Relaxed structures from a DFT study of an O vacancy near the interface of amorphous Al2O3 on amorphous InGa3Zn2O8

They can include metastable forms and reference structures, such as a clean host or a free molecule. Learned potentials proposed many of the starting structures, and made any amorphous part.

A periodic cell (Al104Ga60In20O315Zn40, charge +2), relaxed in HSE06:
539
Lattice="11 11 0 -11 11 0 0 0 25.3497" pbc="T T T"
O -3.163 9.354 0.233
O 0.286 20.943 0.222
Ga -2.695 3.861 0.26
O 0.221 9.902 0.265
Ga -2.548 14.926 0.253
In 2.429 3.863 0.391
In 2.551 14.876 0.428
Zn 7.267 11.279 0.482
Zn 3.708 11.615 0.61
O -5.424 7.188 0.692
Zn -3.458 11.281 0.727
Zn -7.401 11.675 0.688
Ga -1.475 20.11 0.806
Ga -5.615 15.821 0.941
O 3.664 5.485 0.977
Ga -1.469 9.071 0.967
Ga 5.54 16.244 0.962
Ga 3.465 18.335 0.981
O -2.166 5.468 1.142
Ga 3.061 7.247 1.105
O 3.685 16.459 1.144
In -0.17 6.15 1.245
O -5.249 13.997 1.182
O 5.8 14.211 1.19
O -1.951 16.451 1.157
In 0.047 17.206 1.242
O 1.543 18.75 1.186
O 1.297 7.722 1.27
O 3.007 13.239 1.639
O -2.009 13.812 1.613
O 0.341 1.005 1.734
O -1.992 2.868 1.664
Zn -0.077 2.885 1.727
O 3.242 10.101 1.725
O -8.01 13.329 1.682
Zn -0.052 13.85 1.657
O -7.741 10.135 1.752
O 0.338 11.942 1.756
Zn -9.593 9.717 1.87
Zn 1.368 9.984 1.897
O 8.945 10.505 2.054
O 6.218 11.358 2.141
O -2.055 10.543 2.16
O -4.757 11.286 2.192
O 0.764 4.507 2.328
O 0.799 15.44 2.304
O -1.162 18.827 2.258
O -1.214 7.78 2.358
Ga 6.033 13.101 2.596
O -5.129 16.503 2.619
O 3.924 7.736 2.658
Ga -4.985 13.001 2.677
Zn -2.68 17.445 2.68
O -5.022 5.536 2.803
Zn -2.786 6.382 2.804
O -7.087 7.831 2.763
O 7.132 7.976 2.798
O -3.799 8.001 3.122
Ga 10.225 11.361 3.081
Ga -0.775 11.398 3.182
Zn -2.34 3.655 3.335
Ga 5.58 7.263 3.325
In 7.276 9.973 3.331
Zn -2.317 14.666 3.281
Ga -5.429 7.299 3.374
Ga 3.848 9.893 3.422
Ga 2.837 13.015 3.432
Ga -7.185 9.871 3.464
In -3.748 9.989 3.515
Ga -8.202 13.017 3.46
O 0.331 9.864 3.619
O 0.338 20.843 3.562
O 4.647 13.551 3.846
O 0.896 17.71 3.802
O 0.918 6.74 3.935
O -3.725 13.433 3.923
O 7.247 13.422 3.943
O -6.367 13.532 3.869
Zn -6.221 15.58 3.925
Zn 4.756 15.582 3.91
Ga -0.327 19.085 3.899
Ga -0.321 8.093 3.956
Ga 1.262 15.797 4.049
Ga 1.244 4.83 4.088
O -8.162 11.359 4.143
O 2.871 11.351 4.12
O -2.423 16.27 4.249
O -1.023 1.79 4.276
O -2.331 5.235 4.332
Zn 2.769 7.138 4.315
O 5.436 9.657 4.295
O -1.028 12.876 4.295
Zn 2.738 18.143 4.27
O -5.626 9.754 4.417
O 1.74 2.97 4.569
O 3.092 5.227 4.633
O 1.772 13.949 4.556
O 3.077 16.229 4.648
O 8.565 10.624 4.875
O -2.382 10.693 4.947
O -8.102 8.913 5.014
O 2.997 8.909 4.962
O 5.18 7.169 5.128
Zn -9.459 10.348 5.097
Zn 1.615 10.317 5.115
O -5.905 7.223 5.184
Ga -2.73 12.528 5.23
Ga 8.275 12.468 5.194
O -0.997 8.043 5.638
Ga -5.572 13.45 5.591
Ga 5.476 13.447 5.552
O -5.13 15.254 5.596
O 5.885 15.258 5.624
O -1.016 18.998 5.569
O 0.49 4.689 5.82
O 0.494 15.699 5.777
Zn -0.335 2.892 5.862
Ga 4.659 8.832 5.929
Zn -0.351 13.935 5.9
Ga -6.461 8.844 5.987
O -4.402 12.145 6.1
O 6.623 12.135 6.114
In -3.222 4.973 6.233
In -3.231 15.997 6.184
Zn 4.755 5.855 6.437
Zn 4.777 16.847 6.429
O -2.273 2.827 6.479
In 2.385 3.851 6.541
O -2.301 13.874 6.504
In 2.419 14.861 6.496
Zn -0.279 17.341 6.549
Zn -0.279 6.346 6.574
In 9.076 9.547 6.649
In -1.911 9.58 6.715
O 0.615 10.3 6.707
O 4.03 13.443 6.719
O 0.526 21.297 6.681
O -6.993 13.446 6.758
O 4.539 10.425 6.935
O -6.51 10.437 7.003
O 7.051 9.138 7.174
O -3.923 9.189 7.25
O 0.927 2.457 7.446
Ga -4.74 10.814 7.38
Ga 6.304 10.801 7.396
O 0.932 13.501 7.448
O -1.835 16.717 7.441
O 1.293 18.074 7.447
O -1.83 5.723 7.47
O 1.291 7.08 7.476
O -4.716 16.967 7.65
O 3.56 5.092 7.726
O -4.718 6.015 7.665
O 4.228 8.019 7.719
O 3.579 16.088 7.729
O -6.82 8.049 7.804
Ga 0.845 8.771 7.807
Zn -9.537 11.577 7.785
Zn 1.487 11.639 7.752
Ga 0.821 19.76 7.765
O 8.792 11.224 8.064
O -2.125 11.283 8.071
Ga 4.422 12.927 8.43
O -0.933 19.826 8.426
O -0.897 8.901 8.505
Ga -6.586 12.918 8.465
In -2.975 13.21 8.502
In 8.022 13.21 8.463
Ga 3.856 9.768 8.602
Zn 2.84 6.704 8.69
Ga -7.175 9.785 8.689
O -4.896 12.169 8.694
O 6.101 12.171 8.69
Zn 2.835 17.697 8.68
In -4.849 7.827 8.791
In 6.163 7.805 8.753
O 2.065 9.468 8.944
O -9.012 9.552 8.895
O -7.877 11.741 8.909
O 3.138 11.721 8.851
Ga -5.541 15.82 8.98
Ga 5.449 15.833 8.962
O -3.88 3.989 9.051
O -3.877 14.982 9.124
Ga 0.351 2.741 9.219
Zn -2.222 5.13 9.242
Ga 0.366 13.741 9.235
Zn -2.217 16.111 9.215
O -1.373 3.211 9.516
O -1.358 14.209 9.531
O -5.547 9.706 9.634
O 5.479 9.707 9.563
O 4.477 14.3 9.64
O 0.225 0.87 9.687
O 0.271 11.87 9.693
O -6.529 14.306 9.655
O 1.596 3.953 9.836
Ga -1.392 10.929 9.773
Ga 9.564 10.934 9.76
O 1.604 14.96 9.847
Ga -1.518 7.931 9.941
Ga -1.529 18.895 9.88
O -6.132 6.292 9.982
O 4.849 6.299 9.954
O -3.233 7.331 9.98
O -3.245 18.298 9.958
O -0.952 17.229 10.345
O -0.945 6.253 10.361
Zn 1.944 11.039 10.354
Zn -9.106 11.066 10.384
Zn 6.272 11.248 10.549
O 2.112 6.918 10.641
Zn -4.719 11.239 10.573
O -2.786 11.995 10.556
O 8.204 12.005 10.552
O 2.088 17.925 10.611
Ga 3.062 3.352 10.834
Ga 3.085 14.363 10.831
O -1.221 20.462 10.945
O -1.203 9.489 11.011
In 0.728 5.425 11.17
In 0.725 16.414 11.158
O -8.04 9.81 11.337
O 2.979 9.811 11.372
O -8.568 12.762 11.544
O 2.445 12.773 11.527
In -1.872 2.593 11.652
In -1.879 13.574 11.675
Zn -3.169 17.294 11.734
Zn -3.159 6.327 11.756
Ga 4.427 6.358 11.756
Ga 4.457 17.364 11.782
Ga 2.196 8.288 11.909
Ga 2.201 19.275 11.89
O -0.041 3.564 11.981
O 3.558 4.661 12.047
O -0.028 14.514 11.997
O -2.797 4.459 12.148
O -5.677 12.017 12.088
O 5.329 12.024 12.067
O 3.571 15.668 12.051
O -2.768 15.452 12.183
O -4.915 6.927 12.429
O 6.068 6.887 12.416
Zn -7.321 11.141 12.546
Zn 3.678 11.178 12.535
O -0.692 1.119 12.825
Ga 1.093 1.547 12.847
Ga 1.079 12.584 12.817
Ga -1.15 20.073 12.786
Ga -1.136 9.114 12.868
O -0.699 12.096 12.851
O -2.51 18.83 12.942
O 3.494 7.455 12.977
O -2.492 7.859 12.975
O 0.638 8.328 13.017
O 3.49 18.461 12.982
O 0.626 19.305 12.975
O 0.625 5.648 13.295
O 0.626 16.622 13.268
Ga -4.804 12.851 13.436
Ga 6.194 12.863 13.413
Ga 6.737 8.228 13.531
O -9.026 11.067 13.546
O 1.98 11.112 13.526
Ga -4.245 8.259 13.562
O -2.959 13.113 13.642
O 8.036 13.103 13.612
Al 0.058 4.055 13.698
O -4.99 14.664 13.698
O 6.005 14.669 13.691
Al 0.053 15.043 13.708
Al -3.17 4.094 13.836
O 6.576 10.02 13.784
O -4.415 10.053 13.814
Zn -6.856 15.137 13.775
Zn 4.132 15.144 13.786
Al -3.168 15.083 13.863
O 1.295 2.862 14.078
O 1.296 13.862 14.098
Al 0.706 7.055 14.294
Al 0.726 18.032 14.25
O 9.709 10.027 14.351
O -1.259 10.032 14.461
O -1.452 4.015 14.599
Ga -1.538 11.945 14.604
Ga 9.45 11.96 14.562
O -1.442 15.047 14.645
O -3.478 5.611 14.798
Al -7.247 7.495 14.834
Al 3.749 7.482 14.798
O -3.485 16.594 14.842
O 4.228 5.706 15.028
O 4.233 16.706 15.034
O -5.21 7.624 15.101
O 5.797 7.612 15.105
O -7.636 9.291 15.105
O 3.386 9.29 15.071
Al 2.034 10.484 15.134
O -5.466 12.37 15.148
O 5.548 12.359 15.126
Al -8.989 10.471 15.183
O 2.108 6.781 15.278
Al 6.511 10.842 15.308
O 2.104 17.765 15.258
O -0.657 18.267 15.282
O -0.651 7.287 15.357
Al -4.5 10.857 15.351
O 3.324 3.424 15.501
O 3.332 14.422 15.519
Al -5.092 5.802 15.634
Al -5.108 16.796 15.656
Al -2.224 6.513 15.759
Al -2.194 17.474 15.758
Al -1.034 19.991 15.801
O -0.443 1.898 15.891
Al 1.467 2.51 15.851
Al 2.574 5.106 15.868
O -2.906 11.396 15.934
O 8.109 11.357 15.91
O -0.433 12.908 15.913
Al 1.489 13.506 15.867
Al 2.59 16.119 15.9
Al -1.012 9.003 15.967
O 0.737 9.652 16.038
O 0.877 4.277 16.11
O -2.705 8.242 16.096
O 2.341 11.945 16.067
O -8.688 11.964 16.055
O -2.674 19.214 16.11
O 0.643 20.671 16.064
Al -6.182 13.701 16.196
Al 4.846 13.703 16.18
O 0.898 15.273 16.159
Al -1.119 3.57 16.389
Al -1.117 14.566 16.434
O -5.244 9.817 16.535
O 5.784 9.809 16.511
O -5.151 15.136 16.518
O 5.875 15.135 16.491
Al -4.378 8.233 16.745
Al 6.642 8.225 16.737
Al -6.909 9.364 16.742
Al 4.118 9.359 16.684
O -1.942 5.181 16.931
O -2.83 2.864 16.962
O -6.889 7.651 17.001
O 4.114 7.661 17.034
O -2.834 13.899 17.021
O -1.957 16.19 16.995
O -4.229 6.392 17.167
O -4.272 17.399 17.216
Al -3.603 4.415 17.368
Al -3.64 15.438 17.411
Al -2.926 12.226 17.502
Al 8.082 12.201 17.477
O 2.714 5.29 17.608
O -8.083 10.196 17.634
O 2.723 16.311 17.639
O 3.021 10.184 17.675
O 4.439 12.947 17.683
O -6.623 12.952 17.693
O 1.625 2.538 17.807
Al 1.24 9.629 17.757
O 1.656 13.514 17.826
Al 1.157 20.618 17.81
Al -8.25 12.023 17.93
Al 2.816 12.02 17.927
Al 2.912 6.961 18.094
O -0.708 9.126 18.082
Al 2.955 17.988 18.146
O -0.604 3.476 18.219
Al 1.255 4.337 18.222
O -0.58 14.464 18.246
Al 1.258 15.35 18.227
O 1.49 18.946 18.215
O 1.5 7.976 18.254
O -4.368 11.652 18.338
O -0.675 20.126 18.279
O 6.662 11.599 18.357
O -4.07 8.555 18.471
O 6.919 8.569 18.467
O -1.509 11.822 18.491
O 9.442 11.812 18.536
Al 0.008 1.82 18.571
O 0.237 5.756 18.567
O -10.025 11.229 18.604
O 1.032 11.173 18.623
Al 0.057 12.799 18.578
O 0.216 16.751 18.605
Al -1.427 5.088 18.926
Al -3.649 6.851 18.921
Al -0.152 7.451 18.949
Al -1.422 16.086 18.962
Al -3.657 17.879 18.968
Al -0.148 18.456 18.984
O -3.38 4.809 19.079
O -1.9 6.894 19.054
O -3.498 15.864 19.141
O -1.918 17.874 19.11
Al -5.787 12.568 19.24
Al 5.286 12.584 19.24
Al -1.41 10.252 19.335
Al -4.517 10.091 19.393
Al 6.525 10.093 19.405
Al 9.564 10.258 19.425
O -6.183 9.389 19.632
O 3.517 6.748 19.745
O -7.52 11.914 19.694
O 3.553 11.916 19.678
O 3.565 17.835 19.773
O 1.994 4.233 20.045
O 4.987 9.304 19.961
O 1.939 15.267 20.041
O -4.944 6.457 20.069
O 6.115 13.923 20.136
O -2.909 10.092 20.207
O -5.02 13.989 20.193
O 0.567 1.922 20.273
O 6.132 6.611 20.308
O 8.053 9.954 20.308
O 0.605 12.848 20.285
Al 1.139 11.101 20.497
Al -9.914 11.183 20.474
Al 6.247 15.716 20.512
Al 4.76 7.699 20.586
Al -5.992 7.85 20.604
O -8.865 9.719 20.554
O -5.132 11.512 20.623
Al -4.739 15.77 20.603
O -1.097 4.791 20.654
O 0.276 7.513 20.682
O 2.312 9.691 20.674
Al -7.194 10.412 20.668
Al 3.959 10.537 20.739
O 5.864 11.492 20.664
O -1.152 15.698 20.68
O 0.282 18.487 20.702
Al 2.982 5.46 20.828
O -0.414 10.279 20.764
Al 3.042 16.491 20.763
O -0.498 21.454 20.866
Al 1.413 3.05 21.246
Al 1.431 14.03 21.216
O 4.456 15.591 21.331
O 4.48 4.769 21.543
Al 0.124 5.85 21.525
Al -4.337 12.864 21.474
Al 6.768 12.867 21.542
Al 0.202 16.777 21.492
Al 1.821 19.142 21.525
Al 1.791 8.134 21.588
O -4.658 8.627 21.569
O -2.562 2.561 21.891
O 1.873 6.256 21.923
O -7.312 8.268 21.854
Al -3.282 9.574 21.857
O 1.938 17.247 21.904
O -3.721 4.972 22.01
O 3.77 7.999 22.039
O -2.666 13.363 21.989
Al -2.04 4.321 22.097
Al 7.958 9.942 22.061
O -3.726 15.905 22.131
O 2.801 13.43 22.227
Al -2.014 15.216 22.163
O 1.14 11.343 22.292
O -9.795 11.445 22.257
O -8.181 13.522 22.285
O 0.523 4.01 22.392
O -6.975 10.941 22.44
O 0.521 14.952 22.376
O 4.031 10.922 22.518
Al -0.281 10.16 22.583
Al 4.226 14.413 22.635
O -1.811 9.037 22.693
O 6.503 9.209 22.66
Al -6.741 14.438 22.707
Al -0.168 21.289 22.658
O -1.137 6.003 22.804
O -3.786 11.074 22.846
O 7.443 11.498 22.788
O 5.762 13.585 22.826
O -0.992 17.015 22.769
O -1.652 20.172 22.807
O -5.274 13.472 22.865
Al -8.351 11.874 23.046
O 0.962 19.86 23.038
O 0.878 8.796 23.066
Al 2.591 11.83 23.057
Al -4.391 5.782 23.427
O -5.969 6.376 23.37
Al -2.482 12.316 23.441
Al -1.722 7.467 23.539
Al -6.727 7.904 23.451
Al -5.52 10.747 23.46
Al 5.525 10.669 23.476
Al 8.718 12.741 23.487
Al -1.452 18.512 23.469
Al -4.181 16.785 23.606
Al 4.188 8.001 23.73
O -0.966 11.464 23.83
O -1.666 3.68 23.943
O 10.141 11.668 23.871
O -1.667 14.806 23.95
O -3.097 18.113 23.937
O 5.481 6.84 24.025
O -3.386 7.122 24.016
Al 0.08 4.026 24.056
O -5.545 9.115 24.109
Al 0.113 14.987 24.054
Al 6.725 8.412 24.298
O 4.089 14.452 24.402
O -6.808 14.559 24.479
O -8.023 8.027 24.633
O 5.123 9.267 24.584
O 2.773 7.875 24.713
O -8.816 11.64 24.691
O 2.172 11.559 24.711
Al -5.201 13.453 24.739
Al 5.794 13.659 24.714
O -4.339 4.611 24.811
Al 0.99 8.373 24.827
O -5.853 11.793 24.845
O 5.33 11.864 24.831
Al 1.173 19.429 24.786
O -3.408 12.859 24.859
O 7.62 13.064 24.892
O 0.922 5.229 25.009
O -0.752 7.702 25.001
O -4.254 15.607 24.953
O 1.015 16.132 25.013
O -0.574 18.717 24.983
O 0.625 2.688 25.105
Al -4.371 8.192 25.058
O 0.519 13.579 25.059
Al 0.471 0.814 25.225
Al 0.434 11.754 25.182
O 7.826 9.419 25.329
